Relaxed crystal structures

K3Na2I5 (Immm), relaxed in r2SCAN+rVV10:
{"group": "Immm", "cell": {"a": 4.722, "b": 6.838, "c": 24.102}, "sites": [["K", "2a", 0, 0, 0], ["K", "4i", 0, 0, 0.3944], ["Na", "4i", 0, 0, 0.2017], ["I", "2d", 0.5, 0, 0.5], ["I", "4j", 0.5, 0, 0.1082], ["I", "4j", 0.5, 0, 0.2906]]}

KAgI2 (I4/mcm), relaxed in r2SCAN+rVV10:
{"group": "I4/mcm", "cell": {"a": 8.281, "c": 7.792}, "sites": [["K", "4a", 0, 0, 0.25], ["Ag", "4b", 0, 0.5, 0.25], ["I", "8h", 0.181, 0.681, 0]]}

KAuI2 (I-42m), relaxed in r2SCAN+rVV10:
{"group": "I-42m", "cell": {"a": 8.4, "c": 8.581}, "sites": [["K", "4c", 0, 0.5, 0], ["Au", "4e", 0, 0, 0.1712], ["I", "8i", 0.2162, 0.2162, 0.214]]}

RbKAu2I4 (I222), relaxed in r2SCAN+rVV10:
{"group": "I222", "cell": {"a": 8.578, "b": 8.381, "c": 8.671}, "sites": [["K", "2d", 0, 0.5, 0], ["Rb", "2b", 0.5, 0, 0], ["Au", "4i", 0, 0, 0.1706], ["I", "8k", 0.2079, 0.2199, 0.2153]]}

KAuBr2 (I-42m), relaxed in r2SCAN+rVV10:
{"group": "I-42m", "cell": {"a": 7.893, "c": 7.98}, "sites": [["K", "4c", 0, 0.5, 0], ["Au", "4e", 0, 0, 0.1859], ["Br", "8i", 0.2169, 0.2169, 0.2177]]}

K2AgAuI4 (Fmm2), relaxed in r2SCAN+rVV10:
{"group": "Fmm2", "cell": {"a": 11.562, "b": 12.23, "c": 8.578}, "sites": [["K", "8b", 0.25, 0.25, 0], ["Au", "4a", 0, 0, 0.1947], ["Ag", "4a", 0, 0, 0.8647], ["I", "8d", 0.2224, 0, 0.2076], ["I", "8c", 0, 0.2115, 0.7739]]}

KLiAu2I4 (I222), relaxed in r2SCAN+rVV10:
{"group": "I222", "cell": {"a": 8.619, "b": 7.475, "c": 8.765}, "sites": [["Li", "2d", 0, 0.5, 0], ["K", "2b", 0.5, 0, 0], ["Au", "4i", 0, 0, 0.1637], ["I", "8k", 0.1837, 0.2756, 0.1788]]}

K2CuAuI4 (Fmm2), relaxed in r2SCAN+rVV10:
{"group": "Fmm2", "cell": {"a": 11.799, "b": 11.816, "c": 8.478}, "sites": [["K", "8b", 0.25, 0.25, 0], ["Au", "4a", 0, 0, 0.1774], ["Cu", "4a", 0, 0, 0.8637], ["I", "8d", 0.2172, 0, 0.2168], ["I", "8c", 0, 0.2003, 0.7872]]}

KAgI2 (Cmc21), relaxed in PBEsol:
{"group": "Cmc2_1", "cell": {"a": 4.584, "b": 15.444, "c": 8.315}, "sites": [["K", "4a", 0, 0.6113, 0.065], ["Ag", "4a", 0, 0.1235, 0.5078], ["I", "4a", 0, 0.7189, 0.4482], ["I", "4a", 0, 0.0198, -0.2164]]}

KAgI2 (I4/mcm), relaxed in PBEsol:
{"group": "I4/mcm", "cell": {"a": 8.251, "c": 7.758}, "sites": [["K", "4a", 0, 0, 0.25], ["Ag", "4b", 0, 0.5, 0.25], ["I", "8h", 0.1772, 0.6772, 0]]}

KAuI2 (P4/mbm), relaxed in PBEsol:
{"group": "P4/mbm", "cell": {"a": 8.339, "c": 4.447}, "sites": [["K", "2a", 0, 0, 0], ["Au", "2c", 0, 0.5, 0.5], ["I", "4h", 0.2179, 0.7179, 0.5]]}

KAgI2 (Cmc21), relaxed in r2SCAN+rVV10:
{"group": "Cmc2_1", "cell": {"a": 4.573, "b": 15.584, "c": 8.287}, "sites": [["K", "4a", 0, 0.6106, 0.065], ["Ag", "4a", 0, 0.1301, 0.5347], ["I", "4a", 0, 0.724, 0.4475], ["I", "4a", 0, 0.0136, 0.7912]]}

KAgI2 (Pnma), relaxed in r2SCAN+rVV10:
{"group": "Pnma", "cell": {"a": 8.287, "b": 4.64, "c": 15.515}, "sites": [["K", "4c", 0.3501, 0.75, 0.3586], ["Ag", "4c", 0.7941, 0.25, 0.3772], ["I", "4c", 0.7332, 0.75, 0.4727], ["I", "4c", 0.0688, 0.25, 0.2696]]}

KAgI2 (C2/c), relaxed in r2SCAN+rVV10:
{"group": "C2/c", "cell": {"a": 12.411, "b": 12.465, "c": 15.767, "beta": 95.96}, "sites": [["K", "8f", 0.5061, 0.1398, 0.1167], ["K", "8f", 0.2451, 0.1105, 0.6383], ["Ag", "8f", 0.3908, 0.2135, 0.8672], ["Ag", "8f", 0.1422, 0.0376, 0.3442], ["I", "4e", 0, 0.897, 0.25], ["I", "4e", 0, 0.4163, 0.25], ["I", "8f", 0.1947, 0.448, 0.0339], ["I", "8f", 0.2606, 0.1566, 0.2281], ["I", "8f", 0.4318, 0.3125, 0.5388]]}
